Relaxed point defects in Au2Se3O10 (Cmc21)

Each is one defect in a periodic cell, named by the atoms that it adds and removes. Nearby atoms may have rearranged, and its site needn't be the most stable one. Unless it was free, the lattice is the bulk crystal's, which may come from another functional.

Ta in place of one Se atom (Au12O60Se17Ta, charge +3), loosely relaxed in r2SCAN+rVV10:
90
Lattice="0 6.2934 -8.2694 8.3689 -3.1467 -8.2694 -8.3689 -3.1467 -8.2694" pbc="T T T"
Au -2.49 -0.154 -20.913
O -0.641 -0.182 -20.115
Se 0.242 1.221 -19.826
O 1.715 0.519 -19.381
O -0.213 2.208 -18.649
O -0.097 -4.318 -18.03
O -4.04 0.161 -18.037
O 4.008 0.038 -17.869
O 0.055 -1.116 -17.175
Au -2.727 0.079 -16.556
O -2.815 -1.883 -16.385
Au 2.703 0.135 -16.36
O -2.504 2.045 -16.309
O 2.539 2.095 -16.266
Au -5.709 3.219 -16.321
O -5.449 1.288 -16.15
O 5.627 1.301 -16.222
O 2.707 -1.888 -15.945
Se -0.011 -0.877 -15.58
O 7.129 3.367 -15.217
O -1.408 -0.146 -14.996
O 1.195 0.174 -15.002
O -7.045 3.077 -14.856
O 0.171 -2.358 -14.761
Ta 1.902 -3.213 -14.1
O 8.108 1.085 -14.055
O -4.008 2.74 -13.959
O 3.997 0.112 -13.934
O -4.441 -3.31 -13.751
O 4.26 3.055 -13.793
O -4.011 -0.183 -13.728
Se -2.742 -3.204 -13.55
Se 5.647 -0.197 -13.436
Se -5.675 -0.132 -13.255
Se -2.409 2.813 -13.235
Se 2.652 3.027 -13.174
O 0.535 -4.234 -13.052
O 2.3 -1.862 -13.039
O 3.079 -4.413 -12.944
Au -5.4 3.042 -12.581
Au 2.645 -0.013 -12.457
O -2.352 -4.49 -12.444
O -0.043 1.59 -12.392
O -2.552 -2.161 -12.188
O 5.249 -1.395 -12.228
Au -2.672 -0.188 -12.235
O 5.795 1.026 -12.23
O -5.693 1.153 -12.06
O -2.578 4.119 -12.116
O 2.648 4.247 -11.967
O -5.617 -1.253 -11.94
O -2.795 1.763 -11.902
O 2.872 1.857 -11.884
O 1.298 -0.31 -11.006
Se 0.008 0.833 -10.949
O -1.347 -0.222 -10.741
O 4.273 -3.111 -9.755
O 3.88 0.092 -9.791
O -4.4 -2.992 -9.568
O 0.124 1.692 -9.584
O -4.145 0.036 -9.49
Se 5.565 0.102 -9.412
Se -2.71 -2.956 -9.156
Se 2.633 -2.978 -9.229
Se -2.67 3.24 -9.189
Se 2.662 3.328 -9.217
Se -5.765 0.154 -9.061
O 0.109 4.695 -8.535
Au 5.677 -3.04 -8.318
O -0.013 -1.597 -8.326
O 5.669 -1.072 -8.155
Au 2.631 0.129 -8.23
Au -2.682 0.086 -8.089
O 2.805 -1.835 -7.954
O 2.643 2.104 -8.016
O -2.612 2.065 -7.931
O -2.823 -1.871 -7.797
O -5.995 -1.058 -7.75
Se -0.062 5.248 -7.022
Se 0.028 -0.932 -6.846
O -1.328 0.149 -6.657
O 1.344 0.164 -6.695
O 0.026 -1.853 -5.512
O -4.263 -0.65 -5.503
O -0.084 1.654 -4.295
Au -2.766 -0.207 -4.138
Au 2.639 -0.082 -3.954
Se -0.08 1.019 -2.805
O -1.454 -0.035 -2.647
O 1.237 -0.067 -2.539

Ta in place of one Se atom (Au12O60Se17Ta, atomic moments summing to 0.9 μB), loosely relaxed in r2SCAN+rVV10:
90
Lattice="0 6.2934 -8.2694 8.3689 -3.1467 -8.2694 -8.3689 -3.1467 -8.2694" pbc="T T T"
Se 0.023 -0.797 -23.493
O 0.068 -1.664 -22.123
Ta 0.145 0.982 -19.502
O 1.449 -0.401 -19.251
O -1.429 -0.017 -19.259
O -0.07 -4.553 -18.068
O -4.037 0.228 -18.065
O 4.055 0.256 -18.051
O 0.205 1.949 -18.041
O 0.03 -1.393 -16.834
Au -2.668 0.257 -16.601
Au 2.711 0.261 -16.566
O -2.571 2.227 -16.379
O -2.799 -1.698 -16.302
O 2.844 -1.701 -16.32
O 5.546 1.448 -16.251
O -5.524 1.457 -16.278
O 2.628 2.227 -16.317
Se 0.017 -0.775 -15.337
O -1.296 0.312 -15.136
O 1.368 0.254 -15.077
O 7.051 3.423 -15.06
O -7.04 3.472 -15.113
O -0.005 -1.787 -14.061
O -4.302 2.861 -13.987
O -3.858 -0.393 -13.924
O 4.004 -0.281 -13.855
O 4.279 2.813 -13.943
O 4.202 -3.553 -13.795
Se 2.521 -3.386 -13.483
Se -2.662 2.828 -13.46
Se -5.522 -0.352 -13.435
Se 5.674 -0.327 -13.364
Se 2.633 2.783 -13.416
Se -1.94 -3.489 -13.33
O -0.425 -4.115 -12.735
O 0.045 1.476 -12.55
Au -5.656 2.805 -12.475
Au 5.635 2.902 -12.459
O -2.955 -4.576 -12.396
Au -2.538 -0.306 -12.411
Au 2.666 -0.273 -12.359
O 2.217 -4.673 -12.289
O -2.273 -2.272 -12.162
O 2.502 -2.261 -12.197
O -5.486 0.862 -12.213
O 5.789 0.922 -12.19
O -2.791 1.652 -12.187
O -2.683 4.015 -12.198
O 2.544 4.022 -12.229
O -5.477 -1.496 -12.142
O 5.499 -1.477 -12.075
O 2.843 1.674 -12.08
Se 0.045 0.86 -11.048
O 1.336 -0.273 -10.869
O -1.308 -0.186 -10.842
O -4.32 -2.906 -9.789
O -3.976 0.229 -9.782
O 0.076 1.844 -9.762
O 4.329 -2.884 -9.736
O 3.99 0.21 -9.73
Se -5.657 0.31 -9.355
Se -2.659 -2.824 -9.287
Se 5.674 0.283 -9.309
Se 2.675 3.443 -9.287
Se -2.652 3.457 -9.277
Se 2.661 -2.834 -9.24
O -0.019 -1.402 -8.426
O 0.005 4.77 -8.401
Au -5.678 -2.881 -8.314
Au 5.689 -2.885 -8.263
Au -2.677 0.255 -8.255
Au 2.66 0.257 -8.229
O -5.785 -0.906 -8.142
O 5.794 -0.913 -8.08
O -2.578 2.231 -8.073
O 2.614 2.237 -8.06
O -2.841 -1.702 -7.974
O 2.795 -1.7 -7.936
Se -0.022 -0.774 -6.929
O 1.292 0.335 -6.763
O -1.38 0.278 -6.73
O -0.012 -1.755 -5.639
O 3.952 -0.356 -5.596
O -0.027 1.449 -4.317
Au 2.665 -0.299 -4.167
Au -2.752 -0.303 -4.095
Se -0.023 0.782 -2.837
O -1.343 -0.335 -2.685
O 1.319 -0.266 -2.642

Ta in place of one Se atom (Au12O60Se17Ta, charge +2, atomic moments summing to 0.9 μB), loosely relaxed in r2SCAN+rVV10:
90
Lattice="0 6.2934 -8.2694 8.3689 -3.1467 -8.2694 -8.3689 -3.1467 -8.2694" pbc="T T T"
Au -2.735 -0.1 -20.612
O 1.309 0.003 -19.353
Se -0.086 1.009 -19.413
O -1.368 -0.125 -19.158
O 4.007 0.075 -18.09
O -0.001 1.923 -18.078
O -0.17 -4.461 -18.034
O -3.977 0.163 -17.877
O 0.102 -1.417 -17.035
Au 2.727 0.18 -16.562
Au -2.63 0.036 -16.416
O 2.571 2.138 -16.427
O -2.777 -1.919 -16.252
O 5.503 1.283 -16.343
O 2.863 -1.806 -16.163
O -2.519 2.019 -16.184
O -5.599 1.332 -16.131
Se 0.153 -1.009 -15.471
Se 8.275 2.17 -15.281
O 1.312 0.205 -15.129
O 6.913 3.206 -15.072
O -7.197 3.328 -15.065
O -1.26 -0.262 -14.901
O 0.568 -2.313 -14.504
Ta 2.564 -3.091 -14.104
O 4.461 -3.051 -14.137
O 8.327 1.195 -13.987
O -4.345 2.811 -13.993
O 4.017 0.049 -13.927
O -4.391 -3.179 -13.76
O -4.022 -0.162 -13.769
O 4.289 3.095 -13.83
Se 5.715 -0.085 -13.512
Se -2.7 2.922 -13.428
Se 2.624 3.012 -13.352
Se -2.727 -3.348 -13.3
Se -5.672 -0.177 -13.232
O 2.397 -4.576 -13.128
O -0.274 -4.599 -12.601
O 2.553 -1.946 -12.635
O 0.035 1.577 -12.57
Au -5.779 2.984 -12.61
Au 2.706 -0.033 -12.42
O 5.572 -1.292 -12.267
Au -2.648 -0.126 -12.318
O 5.818 1.069 -12.251
O -2.852 4.24 -12.326
O 2.48 4.227 -12.157
O -2.479 -2.104 -12.134
O -2.804 1.845 -12.065
O -2.99 -4.463 -11.992
O -5.669 1.091 -12.041
O 2.847 1.885 -12.026
O -5.517 -1.301 -11.917
Se 0.054 0.945 -11.074
O 1.36 -0.186 -10.956
O -1.297 -0.105 -10.842
O 4.322 -3.041 -9.865
O 3.977 0.167 -9.773
O 0.121 1.9 -9.769
O -4.053 0.014 -9.674
O -4.331 -3.057 -9.564
Se 2.668 -2.917 -9.359
Se -2.679 3.295 -9.369
Se 5.657 0.136 -9.334
Se -5.672 0.173 -9.208
Se 2.702 3.335 -9.175
Se -2.649 -3.057 -9.133
O 0.092 -1.596 -8.454
O -0.045 4.712 -8.516
Au 5.642 -3.055 -8.345
Au -2.606 0.093 -8.267
Au 2.697 0.141 -8.231
O -2.582 2.078 -8.156
Au -5.724 -3.014 -8.128
O 5.719 -1.094 -8.134
O 2.886 -1.821 -8.037
O 2.602 2.113 -7.975
O -2.718 -1.861 -7.867
O -5.81 -0.987 -7.869
Se 0.054 -0.952 -6.965
O -1.196 0.243 -6.886
O 1.427 0.053 -6.688
O -0.09 -1.895 -5.654
Au -2.69 -0.091 -4.321
O 0.041 1.573 -4.294
Au 2.642 -0.097 -4.001
O -1.418 -0.196 -2.777
Se -0.072 0.903 -2.821
O 1.274 -0.14 -2.542

C in place of one O atom (Au12CO59Se18, charge -2), loosely relaxed in r2SCAN+rVV10:
90
Lattice="0 6.2934 -8.2694 8.3689 -3.1467 -8.2694 -8.3689 -3.1467 -8.2694" pbc="T T T"
Au 1.772 -0.429 -21.352
O 1.24 -0.204 -19.245
Se -0.04 0.873 -19.202
O -1.427 -0.189 -19.116
O 3.98 0.159 -18.107
O 0.091 -4.509 -18.012
O -4.034 0.224 -18.022
O -0.013 1.699 -17.805
O -0.023 -1.512 -16.706
Au 2.658 0.222 -16.61
Au -2.684 0.238 -16.534
O 5.473 1.411 -16.361
O -2.556 2.204 -16.377
O 2.6 2.2 -16.428
O 2.819 -1.717 -16.267
O -2.848 -1.729 -16.246
O -5.579 1.368 -16.229
Se 0.002 -0.82 -15.236
O 7.101 3.277 -15.221
O -1.337 0.252 -15.054
O 1.323 0.278 -15.108
C -6.9 3.096 -14.879
O -4.109 3.08 -14.048
O -4.318 -3.277 -13.892
O 0.02 -1.764 -13.922
O 4.023 -0.167 -13.883
O 4.388 2.988 -13.937
O 4.404 -3.293 -13.838
O -4.051 -0.155 -13.823
Se 2.71 2.882 -13.486
Se -2.66 -3.421 -13.376
Se 5.699 -0.282 -13.447
Se -2.601 2.894 -13.448
Se 2.738 -3.448 -13.263
Se -5.702 -0.291 -13.285
O 0.039 1.468 -12.612
Au -2.678 -0.169 -12.371
Au 2.701 -0.177 -12.383
Au 5.682 2.954 -12.396
O -0.169 -4.55 -12.304
O 5.894 0.978 -12.281
O 2.506 4.121 -12.323
O -2.51 -2.175 -12.228
O -5.862 0.956 -12.153
O 2.872 1.796 -12.159
O -2.442 4.126 -12.191
O -2.961 -4.55 -12.088
O 2.641 -2.11 -12.129
O 5.59 -1.381 -12.12
O -2.861 1.765 -12.069
O 2.868 -4.527 -12.031
O -5.428 -1.432 -11.993
Se 0.018 0.868 -11.105
O -1.297 -0.222 -10.913
O 1.366 -0.181 -10.88
O -4.314 -2.919 -9.753
O 4.338 -2.914 -9.836
O 4.061 0.209 -9.784
O 0.001 1.877 -9.835
O -4.04 0.158 -9.733
Se 2.674 -2.864 -9.355
Se -2.724 3.397 -9.387
Se -2.666 -2.869 -9.326
Se 5.723 0.301 -9.286
Se 2.664 3.423 -9.294
Se -5.704 0.23 -9.24
O -0.112 4.643 -8.754
O 0.061 -1.425 -8.523
Au 5.684 -2.933 -8.353
Au -2.661 0.227 -8.287
Au 2.712 0.215 -8.294
Au -5.674 -2.93 -8.135
O 5.843 -0.955 -8.121
O -2.601 2.209 -8.143
O 2.562 2.181 -8.111
O -2.745 -1.727 -8.004
O 2.873 -1.743 -8.031
O -5.787 -0.928 -7.974
Se -0.081 5.166 -7.208
Se 0.031 -0.817 -7.018
O 1.386 0.228 -6.795
O -1.261 0.307 -6.85
O -0.3 4.022 -6.062
O 0.007 -1.815 -5.746
O 0.107 1.488 -4.26
Au -2.618 -0.215 -4.114
Au 2.724 -0.205 -4.113
Se 0.071 0.821 -2.779
O 1.389 -0.281 -2.616
O -1.276 -0.216 -2.609

C in place of one O atom (Au12CO59Se18), loosely relaxed in r2SCAN+rVV10:
90
Lattice="0 6.2934 -8.2694 8.3689 -3.1467 -8.2694 -8.3689 -3.1467 -8.2694" pbc="T T T"
Se 0.002 -0.84 -23.483
O -0.002 -1.84 -22.211
O 0.002 1.289 -21.041
Se -0.002 0.887 -19.453
O -1.335 -0.254 -19.235
O 1.336 -0.248 -19.231
O -4.054 0.233 -18.064
O 4.057 0.232 -18.061
O -0.005 -4.554 -18.013
O 0.003 -1.406 -16.757
C 0.001 2.177 -16.8
Au -2.713 0.242 -16.574
Au 2.714 0.242 -16.573
O -2.666 2.229 -16.45
O 2.67 2.23 -16.447
O -2.833 -1.709 -16.275
O 2.838 -1.708 -16.273
O -5.555 1.458 -16.276
O 5.559 1.457 -16.274
Se 0.001 -0.78 -15.261
O -1.361 0.276 -15.08
O 1.363 0.278 -15.077
O -7.038 3.394 -15.017
O 7.043 3.398 -15.021
O 0.001 -1.748 -13.961
O -4.02 -0.211 -13.918
O 4.019 -0.214 -13.918
O -4.33 2.925 -13.92
O 4.328 2.926 -13.922
Se -2.69 -3.454 -13.454
Se 2.689 -3.454 -13.452
Se -5.694 -0.286 -13.438
Se 5.693 -0.286 -13.439
Se -2.676 2.855 -13.432
Se 2.674 2.856 -13.432
O 0 1.469 -12.623
Au -2.678 -0.244 -12.432
Au 2.679 -0.242 -12.432
Au -5.687 2.898 -12.42
Au 5.688 2.897 -12.423
O -2.582 -2.219 -12.259
O 2.579 -2.218 -12.259
O -5.527 -1.438 -12.156
O 5.532 -1.44 -12.157
O -5.778 0.925 -12.224
O 5.771 0.923 -12.222
O -2.576 4.073 -12.227
O 2.574 4.075 -12.227
O -2.828 -4.579 -12.142
O 2.832 -4.577 -12.138
O -2.821 1.71 -12.134
O 2.823 1.712 -12.134
Se 0 0.822 -11.136
O -1.317 -0.279 -10.95
O 1.321 -0.273 -10.947
O -4.462 -2.834 -9.786
O 4.464 -2.836 -9.787
O -4.016 0.213 -9.766
O 4.018 0.214 -9.768
O -0.003 1.774 -9.823
Se -2.794 -2.836 -9.391
Se 2.796 -2.84 -9.392
Se -5.683 0.295 -9.305
Se 5.685 0.294 -9.307
Se -2.649 3.453 -9.29
Se 2.652 3.453 -9.291
O 0.001 -3.013 -8.799
O 0.003 4.835 -8.447
Au -5.761 -2.883 -8.27
Au 5.764 -2.884 -8.272
Au -2.651 0.282 -8.274
Au 2.653 0.283 -8.277
O -2.679 -1.702 -8.082
O 2.677 -1.701 -8.088
O -5.815 -0.909 -8.077
O 5.813 -0.91 -8.078
O -2.61 2.25 -8.064
O 2.616 2.251 -8.064
Se 0.002 -0.753 -6.951
O -1.358 0.375 -6.761
O 1.359 0.38 -6.765
O -4.015 -0.24 -5.661
O 4.013 -0.242 -5.66
O 0.006 -1.493 -5.488
O 0.001 1.575 -4.27
Au -2.656 -0.246 -4.178
Au 2.657 -0.244 -4.176
Se -0.001 0.84 -2.825
O -1.328 -0.254 -2.684
O 1.332 -0.247 -2.679

C in place of one O atom (Au12CO59Se18, charge -1, atomic moments summing to 0.9 μB), loosely relaxed in r2SCAN+rVV10:
90
Lattice="0 6.2934 -8.2694 8.3689 -3.1467 -8.2694 -8.3689 -3.1467 -8.2694" pbc="T T T"
O 0.101 1.449 -20.874
Se 0.045 0.816 -19.378
O -1.286 -0.264 -19.222
O 1.378 -0.261 -19.159
O 0.02 -4.441 -18.169
O 4.112 0.03 -18.055
O 0.005 1.803 -18.095
O -4.045 0.246 -17.986
O -0.036 -1.565 -16.676
Au 2.724 0.035 -16.545
Au -2.675 0.239 -16.535
O -5.689 1.643 -16.374
O -2.564 2.212 -16.383
O 2.817 -2.083 -16.302
O 2.565 2.111 -16.34
O -2.835 -1.728 -16.208
O 5.339 1.38 -16.225
C 1.192 -5.055 -15.843
O 0.543 -4.226 -15.378
Se -8.295 2.234 -15.358
Se -0.019 -0.882 -15.202
O -1.255 0.317 -15.114
O 1.401 0.034 -14.983
O 6.94 3.137 -14.97
O -4.024 -0.184 -13.963
O -8.055 1.399 -13.959
O -4.319 -3.392 -13.941
O 4.358 -3.318 -13.863
O -0.165 -1.813 -13.88
O 4.047 -0.22 -13.87
O -4.364 2.98 -13.914
O 4.37 2.954 -13.907
Se -2.642 -3.437 -13.477
Se -5.686 -0.245 -13.462
Se -2.678 2.912 -13.491
Se 5.723 -0.279 -13.424
Se 2.707 2.853 -13.432
Se 2.709 -3.4 -13.337
O 0.097 1.508 -12.627
Au -2.638 -0.23 -12.513
Au 2.722 -0.202 -12.362
Au -5.648 2.923 -12.378
Au 5.732 2.922 -12.431
O -2.59 -2.201 -12.29
O -2.765 -4.561 -12.157
O 2.58 -2.178 -12.152
O -5.507 -1.411 -12.179
O -5.712 0.947 -12.217
O 5.842 0.947 -12.231
O -2.753 1.73 -12.228
O -2.553 4.093 -12.246
O 2.585 4.096 -12.249
O 2.89 -4.557 -12.065
O 5.582 -1.411 -12.108
O 2.918 1.747 -12.109
O -1.255 -0.31 -11.067
Se 0.016 0.85 -11.146
O 1.387 -0.167 -10.871
O -4.117 -2.907 -9.962
O -3.849 0.186 -9.846
O -0.117 1.801 -9.844
O 4.319 -2.929 -9.717
O 4.057 0.178 -9.706
Se -5.529 0.092 -9.432
Se -2.533 -2.864 -9.334
Se 2.655 -2.915 -9.21
Se 5.716 0.265 -9.221
Se -2.634 3.432 -9.244
Se 2.644 3.517 -9.226
Au -5.621 -2.404 -8.641
O -0.027 -1.451 -8.426
O -0.28 4.43 -8.381
Au -2.595 0.226 -8.28
Au 5.644 -2.977 -8.199
Au 2.69 0.258 -8.23
O 5.891 -0.985 -8.052
O -2.466 2.193 -8.051
O -2.859 -1.725 -8.039
O 2.589 2.268 -8.022
O 2.784 -1.74 -7.928
Se 0.022 -0.823 -6.929
O 1.303 0.305 -6.77
O -1.355 0.199 -6.707
O 0.062 -1.817 -5.648
O 0.013 1.469 -4.395
Au 2.711 -0.229 -4.186
Au -2.649 -0.222 -4.128
Se 0.023 0.841 -2.901
O -1.285 -0.251 -2.668
O 1.36 -0.225 -2.694

C in place of one O atom (Au12CO59Se18, charge +2), loosely relaxed in r2SCAN+rVV10:
90
Lattice="0 6.2934 -8.2694 8.3689 -3.1467 -8.2694 -8.3689 -3.1467 -8.2694" pbc="T T T"
Se 0.071 -0.963 -23.405
O -1.022 0.347 -23.289
O 0.768 1.318 -20.705
O 2.76 1.546 -19.629
O -1.069 -0.556 -19.455
Se 0.258 0.299 -18.852
O -4.02 0.087 -18.098
O -0.005 -4.456 -17.968
O -0.215 1.61 -18.031
O 4.131 0.214 -17.881
O -0.034 -1.337 -16.909
Au -2.704 0.183 -16.593
Au 2.723 0.188 -16.472
O -2.595 2.164 -16.438
O -2.847 -1.761 -16.275
O -5.397 1.331 -16.305
O 2.766 -1.784 -16.244
O 2.657 2.153 -16.25
O 5.745 1.413 -16.084
Se -0.047 -0.843 -15.341
O -1.38 0.211 -15.079
O 1.271 0.222 -15.073
O -6.696 3.065 -14.772
O -3.86 3.599 -14.26
O -0.059 -1.975 -14.183
O -4.34 -0.421 -13.958
O 8.223 1.144 -13.931
O 4.292 -3.256 -13.771
O 3.897 -0.222 -13.839
O 4.342 3.024 -13.81
O -4.407 -3.423 -13.722
Se 2.573 -3.12 -13.66
Se -2.332 3.062 -13.558
Au -5.153 2.292 -13.525
Se -2.709 -3.336 -13.422
Se -6.006 -0.59 -13.402
Se 2.658 2.964 -13.402
Se 5.537 -0.297 -13.287
O -3.421 1.813 -12.562
O -0.382 1.769 -12.599
Au -2.981 -0.167 -12.511
O -6.192 0.91 -12.539
Au 2.467 -0.168 -12.433
Au 5.753 2.933 -12.406
C 1.951 -4.582 -12.255
O 2.353 -2.128 -12.259
O -2.449 -4.518 -12.183
O -2.611 -2.094 -12.204
O -2.271 4.115 -12.247
O 5.539 0.973 -12.128
O 2.623 1.776 -12.15
O 2.538 4.093 -12.109
O 5.336 -1.412 -11.955
O -5.636 -1.433 -11.947
Se -0.261 0.997 -11.156
O 0.946 -0.209 -11.138
O -1.694 0.066 -10.978
O -4.354 -2.929 -9.816
O -0.122 1.878 -9.806
O 3.981 0.112 -9.713
O -4.033 0.219 -9.744
O 4.482 -2.99 -9.596
Se -2.645 -2.93 -9.4
Se -5.685 0.201 -9.262
Se 5.661 0.216 -9.285
Se 2.684 3.342 -9.327
Se 2.806 -2.903 -9.169
Se -2.59 3.4 -9.112
O 0.11 -1.4 -8.588
O 0.21 4.845 -8.401
Au -5.592 -3.006 -8.258
Au -2.651 0.215 -8.278
Au 2.684 0.162 -8.2
Au 5.85 -2.92 -8.144
O -2.673 -1.757 -8.135
O 2.502 2.14 -8.115
O -5.736 -1.03 -8.045
O 5.833 -0.946 -8.021
O 2.914 -1.774 -7.863
O -2.598 2.168 -7.915
Se 0.009 -0.887 -7.054
O -1.303 0.199 -6.809
O 1.348 0.137 -6.698
O -0.091 -1.988 -5.854
O -0.061 1.465 -4.214
Au 2.641 -0.253 -3.951
Au -2.755 -0.21 -3.991
Se -0.043 0.843 -2.708
O 1.255 -0.282 -2.517
O -1.399 -0.198 -2.508

C in place of one O atom (Au12CO59Se18, charge +1, atomic moments summing to 0.8 μB), loosely relaxed in r2SCAN+rVV10:
90
Lattice="0 6.2934 -8.2694 8.3689 -3.1467 -8.2694 -8.3689 -3.1467 -8.2694" pbc="T T T"
Se -0.027 -0.793 -23.524
O 1.265 0.35 -23.388
O -0.029 -1.759 -22.223
C 1.325 1.66 -20.276
O 2.342 1.713 -19.695
O -1.652 -0.305 -18.873
Se 0.023 -0.381 -18.598
O 4.14 0.243 -18.108
O 0.095 -4.461 -17.977
O -4.165 0.193 -17.944
O 0.303 1.058 -17.884
O -0.124 -1.493 -16.978
Au 2.763 0.233 -16.675
O 2.773 -1.738 -16.505
Au -2.808 0.203 -16.48
O -2.566 2.168 -16.344
O 2.663 2.194 -16.349
O -2.935 -1.754 -16.217
O -5.639 1.412 -16.172
O 5.546 1.416 -16.244
Se -0.006 -0.838 -15.363
O 1.321 0.185 -15.224
O -1.329 0.17 -15.082
O 7.002 3.418 -15.029
O 0.067 -2.064 -14.325
Se 2.88 -3.024 -13.986
O -4.07 3.451 -14.02
O 4.059 -0.147 -13.938
O -4.299 -0.208 -13.758
O 4.399 3.011 -13.847
Se -2.51 3.032 -13.474
Se -2.769 -3.405 -13.38
Se 5.715 -0.248 -13.417
Se 2.715 2.835 -13.393
Se -5.964 -0.441 -13.218
Au -5.48 2.397 -13.004
O 0.079 1.455 -12.708
O 0.29 -4.697 -12.54
O 2.561 -2.209 -12.51
Au -2.784 -0.165 -12.451
Au 2.72 -0.225 -12.436
O -2.875 1.81 -12.26
Au 5.678 2.931 -12.324
O -2.664 -2.149 -12.216
O 5.791 0.961 -12.193
O 2.493 4.016 -12.18
O -2.355 4.156 -12.153
O -2.735 -4.539 -12.059
O 5.487 -1.371 -12.118
O -6.351 0.801 -12.103
O 2.913 1.712 -12.09
O -5.599 -1.528 -11.906
Se 0.022 0.825 -11.21
O -1.324 -0.227 -11.066
O 1.319 -0.302 -11.001
O -3.886 0.212 -9.878
O 0.015 1.807 -9.918
O 4.341 -2.894 -9.757
O -4.342 -3.015 -9.744
O 3.911 0.201 -9.729
Se -5.555 0.163 -9.461
Se -2.664 -2.947 -9.33
Se 5.574 0.262 -9.27
Se -2.577 3.448 -9.282
Se 2.697 -2.812 -9.227
Se 2.53 3.422 -9.2
O -0.042 4.842 -8.47
O 0.11 -1.506 -8.445
Au -2.568 0.221 -8.364
Au -5.678 -2.935 -8.252
Au 5.671 -2.912 -8.247
O -5.576 -0.956 -8.151
Au 2.626 0.227 -8.193
O -2.703 -1.741 -8.094
O 5.742 -0.941 -8.058
O -2.548 2.194 -8.104
O 2.411 2.195 -8.012
O 2.891 -1.72 -7.9
Se 0.025 -0.876 -6.95
O -1.276 0.248 -6.845
O 1.349 0.193 -6.67
O -0.037 -1.846 -5.657
O -3.792 -0.125 -5.72
O 3.924 -0.272 -5.513
O -0.016 1.461 -4.213
Au -2.627 -0.182 -4.082
Au 2.615 -0.311 -4
Se 0 0.832 -2.711
O 1.227 -0.369 -2.561
O -1.423 -0.12 -2.488

Si in place of one Se atom (Au12O60Se17Si, charge -2), loosely relaxed in r2SCAN+rVV10:
90
Lattice="0 6.2934 -8.2694 8.3689 -3.1467 -8.2694 -8.3689 -3.1467 -8.2694" pbc="T T T"
Se -0.04 -0.861 -23.601
O 1.105 0.373 -23.611
O 0.116 -1.755 -22.25
Se -0.029 0.907 -19.516
O 1.283 -0.182 -19.31
O -1.346 -0.177 -19.195
O -0.02 1.967 -18.295
O 0.133 -4.333 -18.147
O 3.961 -0.051 -18.025
O -4.114 0.137 -18.024
O 2.379 2.123 -16.727
Se 2.454 -3.174 -16.573
Au -2.736 0.214 -16.594
O 0.062 -1.543 -16.525
Au 2.624 0.158 -16.535
O -2.762 2.176 -16.401
O -2.777 -1.767 -16.297
O 5.319 1.373 -16.308
O -5.691 1.296 -16.219
O 2.843 -1.62 -15.768
O -1.351 0.401 -15.157
Se -0.038 -0.704 -15.133
O 1.279 0.41 -15.055
O 6.882 3.224 -15.064
O 2.332 -3.746 -14.896
O -4.301 -3.337 -13.969
O -3.984 -0.151 -13.946
O 4.121 -0.104 -13.918
O -4.291 3.012 -13.907
O 4.336 2.963 -13.902
O -0.168 -1.516 -13.741
Si 3.064 -3.39 -13.454
Se -5.665 -0.216 -13.47
Se -2.65 -3.423 -13.441
Se 5.77 -0.241 -13.425
Se -2.635 2.897 -13.421
Se 2.671 2.872 -13.428
O -0.14 -4.856 -12.774
O 2.517 -2.131 -12.632
O -0.023 1.509 -12.573
Au 2.712 -0.209 -12.507
Au -5.688 2.972 -12.484
Au -2.68 -0.204 -12.429
Au 5.677 2.944 -12.404
O 2.749 -4.522 -12.328
O -2.583 -2.185 -12.257
O -5.751 0.982 -12.258
O 2.526 4.128 -12.273
O -5.476 -1.384 -12.191
O 5.881 0.978 -12.217
O -2.445 4.107 -12.201
O -2.896 -4.542 -12.134
O 5.607 -1.391 -12.135
O 2.835 1.749 -12.124
O -2.836 1.751 -12.121
O 1.322 -0.336 -11.053
Se 0.016 0.781 -11.12
O -1.358 -0.247 -10.923
O 4.403 -3.077 -9.948
O -4.265 -2.741 -9.859
O 4.091 0.162 -9.825
O 0.065 1.689 -9.78
Se 2.711 -2.921 -9.56
Se -2.667 -2.852 -9.306
Se 5.754 0.257 -9.338
Se -2.764 3.326 -9.267
O -4.391 0.001 -9.168
Se 2.588 3.319 -9.174
O 0.099 -1.601 -8.597
Au -5.746 -2.709 -8.451
O -0.196 4.649 -8.483
Au 5.647 -3 -8.357
Au 2.762 0.085 -8.323
O 2.946 -1.884 -8.19
O 5.9 -1.015 -8.19
Au -2.7 0.181 -8.149
O 2.625 2.022 -8.011
O -2.601 2.169 -8.012
O -2.721 -1.783 -7.905
Se 0.062 -0.963 -7.106
O -1.054 0.337 -7.028
O 1.492 -0.069 -6.779
O -0.138 -1.938 -5.825
O -3.735 -0.215 -5.631
O 0.044 1.53 -4.368
Au 2.722 -0.188 -4.201
Au -2.501 -0.201 -4.126
Se 0.095 0.933 -2.856
O 1.393 -0.191 -2.712
O -1.222 -0.133 -2.579
